Relaxed structures: Fm-3m RbF(100) on P21/c HfO2(111)

6 cells of RbF(100) on 2 of HfO2(111), with [011] along [10-1]; the film is strained by +4.2% and −0.2% in the plane and −0.6% along its normal. The learned potential PET-MAD placed the film on the substrate, for up to three pairs of terminations. DFT then relaxed up to 6 Å on each side of the interface, with the rest of the substrate held and the rest of the film rigid, and the same atoms of each slab alone.

The interface (42 F, 56 Hf, 112 O and 42 Rb atoms), relaxed in r2SCAN+rVV10:
252
Lattice="4.1785 6.7073 0 -10.3369 6.7073 0 0 0 51.84" pbc="T T F"
O -1.208 1.411 6.76
O -4.287 8.119 6.76
O -7.187 8.807 7.019
O 0.071 8.807 7.019
O -9.269 6.27 7.071
O -2.011 6.27 7.071
O -5.791 5.434 7.275
O 1.466 5.434 7.275
Hf -3.947 6.417 7.701
Hf 3.311 6.417 7.701
Hf -7.518 6.838 7.769
Hf -0.26 6.838 7.769
Hf -2.227 2.633 7.95
Hf 1.735 3.395 8.032
Hf -5.306 9.34 7.95
Hf -1.344 10.102 8.032
O -0.323 3.4 8.405
O -3.614 4.27 8.356
O -3.402 10.108 8.405
O -6.693 10.977 8.356
O -5.611 7.574 8.883
O 1.647 7.574 8.883
O -8.548 8.248 9.01
O -1.29 8.248 9.01
O -7.802 5.865 9.539
O -0.544 5.865 9.539
O -3.444 6.518 9.737
O 3.813 6.518 9.737
O -5.599 4.09 9.96
O 1.659 4.09 9.96
O -2.209 3.101 10.157
O -5.288 9.808 10.157
Hf -0.353 4.079 10.476
Hf -3.432 10.786 10.476
Hf -3.705 4.56 10.596
Hf -6.784 11.267 10.596
Hf -8.84 7.256 10.753
Hf -1.582 7.256 10.753
Hf -4.972 7.726 10.87
Hf 2.285 7.726 10.87
O -0.002 1.998 11.194
O -3.081 8.706 11.194
O -6.954 7.676 11.387
O 0.303 7.676 11.387
O -1.891 5.281 11.598
O -4.97 11.988 11.598
O -4.714 5.975 11.853
O 2.544 5.975 11.853
O -4.198 3.529 12.308
O -7.277 10.236 12.308
O 0.246 4.245 12.567
O -2.833 10.952 12.567
O -1.958 1.898 12.796
O -5.037 8.605 12.796
O -8.906 7.53 12.976
O -1.648 7.53 12.976
Hf -7.008 8.498 13.338
Hf 0.25 8.498 13.338
Hf -0.057 2.284 13.422
Hf -3.136 8.991 13.422
Hf -5.163 4.954 13.57
Hf 2.095 4.954 13.57
Hf -1.292 5.447 13.655
Hf -4.371 12.154 13.655
O -6.651 6.415 14.017
O 0.607 6.415 14.017
O -3.262 5.34 14.197
O -6.341 12.047 14.197
O 1.792 2.992 14.426
O -1.288 9.7 14.426
O -1.022 3.709 14.685
O -4.101 10.416 14.685
O -0.514 1.234 15.118
O -3.594 7.941 15.118
O -6.407 8.658 15.377
O 0.851 8.658 15.377
O -8.611 6.31 15.607
O -1.353 6.31 15.607
O -5.223 5.235 15.786
O 2.035 5.235 15.786
Hf -3.324 6.203 16.148
Hf -6.403 12.91 16.148
Hf -6.71 6.696 16.233
Hf 0.547 6.696 16.233
Hf -1.479 2.659 16.381
Hf -4.559 9.367 16.381
Hf -7.945 9.86 16.465
Hf -0.687 9.86 16.465
O -2.967 4.12 16.827
O -6.046 10.828 16.827
O 0.421 3.045 17.007
O -2.658 9.753 17.007
O -4.862 7.405 17.236
O 2.396 7.405 17.236
O -7.675 8.122 17.495
O -0.418 8.122 17.495
O -7.168 5.646 17.929
O 0.09 5.646 17.929
O -2.724 6.363 18.188
O -5.803 13.07 18.188
O -4.928 4.016 18.417
O 2.33 4.015 18.417
O -1.539 2.941 18.597
O -4.618 9.648 18.597
Hf 0.359 3.908 18.959
Hf -3.027 4.401 19.043
Hf -2.72 10.616 18.959
Hf -6.106 11.109 19.043
Hf -8.133 7.072 19.192
Hf -0.875 7.072 19.192
Hf -1.182 0.858 19.276
Hf -4.261 7.565 19.276
O 0.716 1.826 19.638
O -2.363 8.533 19.638
O -6.232 7.458 19.818
O 1.026 7.458 19.818
O -1.178 5.11 20.047
O -4.258 11.818 20.047
O -3.992 5.827 20.306
O 3.266 5.827 20.306
O -3.492 3.371 20.739
O -6.566 10.095 20.771
O 0.959 4.076 21.029
O -2.114 10.783 20.985
O -1.233 1.689 21.234
O -4.323 8.415 21.209
O -0.924 7.347 21.412
O -8.197 7.374 21.43
Hf 0.965 8.346 21.721
Hf -6.305 8.358 21.759
Hf -2.432 8.81 21.821
Hf 0.658 2.103 21.9
Hf -4.514 4.8 21.982
Hf 2.825 4.791 22.074
Hf -7.878 5.292 22.139
Hf -0.564 5.27 22.11
O -5.989 6.258 22.414
O 1.297 6.251 22.489
O -2.591 5.231 22.613
O -5.655 11.952 22.702
O -0.598 9.544 22.843
O -7.815 9.574 22.963
O -3.413 10.213 23.05
O -0.418 3.498 23.063
O 0.291 1.095 23.645
O -2.727 7.792 23.552
O -2.641 1.828 23.715
O -5.569 8.447 23.683
O -4.599 5.089 24.196
O -0.632 5.94 24.205
O -7.85 6.019 24.17
O 2.718 5.134 24.38
Hf -2.673 5.967 24.508
Hf -5.957 6.721 24.584
Hf 1.269 6.737 24.628
Hf -0.778 2.547 24.818
Hf -4.298 2.973 24.849
Hf -3.78 9.215 24.769
Hf -5.694 12.73 24.756
Hf -7.359 9.762 25.177
O -5.314 10.552 25.269
O -2.467 3.953 25.366
O 0.947 3.077 25.587
O -4.066 7.217 25.608
O 3 7.385 25.631
O -2.031 9.831 25.565
O 0.184 7.971 25.811
O -6.909 7.955 25.867
F -9.315 6.252 26.688
F -7.279 10.556 27.091
Rb -3.565 11.018 27.91
Rb 0.674 3.386 28.34
Rb -2.534 5.479 28.282
Rb 2.749 6.699 28.257
Rb -5.638 7.673 28.265
Rb -0.474 8.797 28.386
F -5.23 5.008 28.466
F -1.889 2.699 28.56
F 0.164 5.991 28.574
F -3.165 8.412 28.596
F 0.978 3.187 31.146
Rb -5.322 4.904 31.149
F 3.053 6.556 31.121
F -6.073 7.788 31.102
F -3.973 11.158 31.067
Rb -1.893 2.721 31.202
F -2.564 5.498 31.171
Rb 0.194 6.074 31.215
Rb -8.761 7.156 31.227
Rb -3.219 8.293 31.211
F -0.456 8.842 31.234
Rb -6.657 10.529 31.188
F -1.873 2.699 33.951
Rb 0.894 3.258 33.951
F -5.319 4.935 33.951
Rb -2.551 5.494 33.951
F 0.216 6.053 33.951
Rb 2.984 6.612 33.951
F -8.764 7.171 33.951
Rb -5.997 7.73 33.951
F -3.229 8.289 33.951
Rb -0.462 8.848 33.951
F -6.675 10.524 33.951
Rb -3.908 11.083 33.951
Rb -1.873 2.699 36.73
F 0.894 3.258 36.73
Rb -5.319 4.935 36.73
F -2.551 5.494 36.73
Rb 0.216 6.053 36.73
F 2.984 6.612 36.73
Rb -8.764 7.171 36.73
F -5.997 7.73 36.73
Rb -3.229 8.289 36.73
F -0.462 8.848 36.73
Rb -6.675 10.524 36.73
F -3.908 11.083 36.73
F -1.873 2.699 39.508
Rb 0.894 3.258 39.508
F -5.319 4.935 39.508
Rb -2.551 5.494 39.508
F 0.216 6.053 39.508
Rb 2.984 6.612 39.508
F -8.764 7.171 39.508
Rb -5.997 7.73 39.508
F -3.229 8.289 39.508
Rb -0.462 8.848 39.508
F -6.675 10.524 39.508
Rb -3.908 11.083 39.508
Rb -1.864 2.708 42.285
F 0.892 3.26 42.314
Rb -5.309 4.944 42.285
F -2.553 5.496 42.314
Rb 0.226 6.062 42.285
F 2.982 6.614 42.314
Rb -8.755 7.179 42.285
F -5.999 7.732 42.314
Rb -3.22 8.297 42.285
F -0.464 8.85 42.314
Rb -6.666 10.533 42.285
F -3.91 11.085 42.314
F -1.875 2.697 45.019
F -5.321 4.932 45.019
F 0.214 6.05 45.019
F -8.766 7.168 45.019
F -3.231 8.286 45.019
F -6.677 10.522 45.019
Rb 0.893 3.258 45.068
Rb -2.552 5.494 45.068
Rb 2.983 6.611 45.068
Rb -5.998 7.729 45.068
Rb -0.463 8.847 45.068
Rb -3.909 11.083 45.068

The strained slab of Fm-3m RbF(100) alone (42 F and 42 Rb atoms), relaxed in r2SCAN+rVV10:
84
Lattice="4.1785 6.7073 0 -10.3369 6.7073 0 0 0 30.24" pbc="T T F"
F -1.878 2.693 6.831
Rb 0.89 3.252 6.78
F -5.324 4.929 6.831
Rb -2.556 5.488 6.78
F 0.211 6.047 6.831
Rb 2.979 6.606 6.78
F -8.769 7.165 6.831
Rb -6.001 7.724 6.78
F -3.235 8.283 6.831
Rb -0.466 8.842 6.78
F -6.68 10.518 6.831
Rb -3.912 11.077 6.78
F 0.889 3.253 9.54
F -2.556 5.489 9.54
F 2.978 6.607 9.54
F -6.002 7.725 9.54
F -0.467 8.843 9.54
F -3.913 11.078 9.54
Rb -1.877 2.694 9.57
Rb -5.322 4.929 9.57
Rb 0.212 6.047 9.57
Rb -8.768 7.165 9.57
Rb -3.233 8.283 9.57
Rb -6.679 10.519 9.57
F -1.876 2.693 12.343
Rb 0.892 3.252 12.343
F -5.321 4.929 12.343
Rb -2.554 5.488 12.343
F 0.213 6.047 12.343
Rb 2.981 6.606 12.343
F -8.767 7.165 12.343
Rb -6 7.723 12.343
F -3.232 8.283 12.343
Rb -0.465 8.841 12.343
F -6.678 10.518 12.343
Rb -3.91 11.077 12.343
Rb -1.876 2.693 15.122
F 0.892 3.252 15.122
Rb -5.321 4.929 15.122
F -2.554 5.488 15.122
Rb 0.213 6.047 15.122
F 2.981 6.606 15.122
Rb -8.767 7.165 15.122
F -6 7.723 15.122
Rb -3.232 8.283 15.122
F -0.465 8.841 15.122
Rb -6.678 10.518 15.122
F -3.91 11.077 15.122
F -1.876 2.693 17.9
Rb 0.892 3.252 17.9
F -5.321 4.929 17.9
Rb -2.554 5.488 17.9
F 0.213 6.047 17.9
Rb 2.981 6.606 17.9
F -8.767 7.165 17.9
Rb -6 7.723 17.9
F -3.232 8.283 17.9
Rb -0.465 8.841 17.9
F -6.678 10.518 17.9
Rb -3.91 11.077 17.9
Rb -1.867 2.702 20.677
F 0.889 3.254 20.706
Rb -5.312 4.937 20.677
F -2.556 5.49 20.706
Rb 0.223 6.055 20.677
F 2.979 6.608 20.706
Rb -8.758 7.173 20.677
F -6.002 7.725 20.706
Rb -3.223 8.291 20.677
F -0.467 8.843 20.706
Rb -6.668 10.527 20.677
F -3.913 11.079 20.706
F -1.878 2.69 23.411
F -5.323 4.926 23.411
F 0.211 6.044 23.411
F -8.769 7.162 23.411
F -3.234 8.28 23.411
F -6.68 10.515 23.411
Rb 0.89 3.251 23.46
Rb -2.555 5.487 23.46
Rb 2.98 6.605 23.46
Rb -6.001 7.723 23.46
Rb -0.466 8.841 23.46
Rb -3.912 11.077 23.46
